Relaxed point defects in TiTaC2 (R-3m)

Each is one defect in a periodic cell, named by the atoms that it adds and removes. Nearby atoms may have rearranged, and its site needn't be the most stable one. Unless it was free, the lattice is the bulk crystal's, which may come from another functional.

Si in place of one C atom (C29SiTa15Ti15), relaxed in r2SCAN:
60
Lattice="4.6713 -6.293 -5.0697 3.1142 -7.192 5.0697 -7.7855 -0.899 -5.0697" pbc="T T T"
Ta -1.479 -8.131 -7.688
Ta -3.109 -5.308 -7.691
C -1.556 -9.903 -6.324
C 0.017 -7.186 -6.327
C -4.676 -4.483 -6.317
Si -3.114 -7.191 -6.187
Ti 0.004 -8.991 -5.072
Ti 1.577 -6.289 -5.093
Ti -3.112 -3.591 -5.066
Ti -1.398 -6.202 -4.991
C 1.564 -13.481 -3.838
C 0.001 -10.765 -3.842
C 3.111 -10.788 -3.825
C -1.55 -8.094 -3.812
C 1.536 -8.102 -3.84
C 4.669 -8.095 -3.834
C -3.111 -5.384 -3.812
C 0.032 -5.376 -3.793
C 3.114 -5.393 -3.833
C -4.647 -2.707 -3.842
C -1.557 -2.698 -3.818
Ta 3.042 -7.239 -2.62
Ta 3.125 -12.585 -2.544
Ta -1.557 -9.884 -2.52
Ta 1.566 -9.894 -2.527
Ta 4.666 -9.895 -2.539
Ta -3.115 -7.191 -2.547
Ta -0.005 -7.193 -2.515
Ta -4.666 -4.496 -2.522
Ta -1.564 -4.485 -2.521
Ta 1.555 -4.494 -2.528
Ta -3.107 -1.793 -2.532
C 1.57 -11.679 -1.255
C 4.673 -11.689 -1.257
C -3.116 -8.984 -1.258
C 0.001 -8.991 -1.251
C -4.668 -6.297 -1.261
C -1.563 -6.294 -1.256
C -3.115 -3.594 -1.253
C -0.006 -3.594 -1.251
C -1.556 -0.899 -1.254
C 3.106 -9.001 -1.248
C 1.541 -6.294 -1.245
Ti 3.111 -10.787 -0.008
Ti 6.231 -10.805 -0.019
Ti -1.551 -8.08 -0.007
Ti 1.55 -8.091 0.004
Ti -3.099 -5.395 -0.011
Ti -0.022 -5.396 -0.001
Ti -1.552 -2.708 -0.015
Ti 1.539 -2.686 -0.014
Ti 4.668 -8.272 0.079
Ti 2.955 -5.307 0.08
C 0 -7.195 1.247
C 4.671 -9.926 1.276
C 3.106 -7.198 1.259
C 1.522 -4.476 1.273
Ta 3.099 -8.989 2.541
Ta 1.551 -6.301 2.535
Ti 3.114 -7.191 5.054
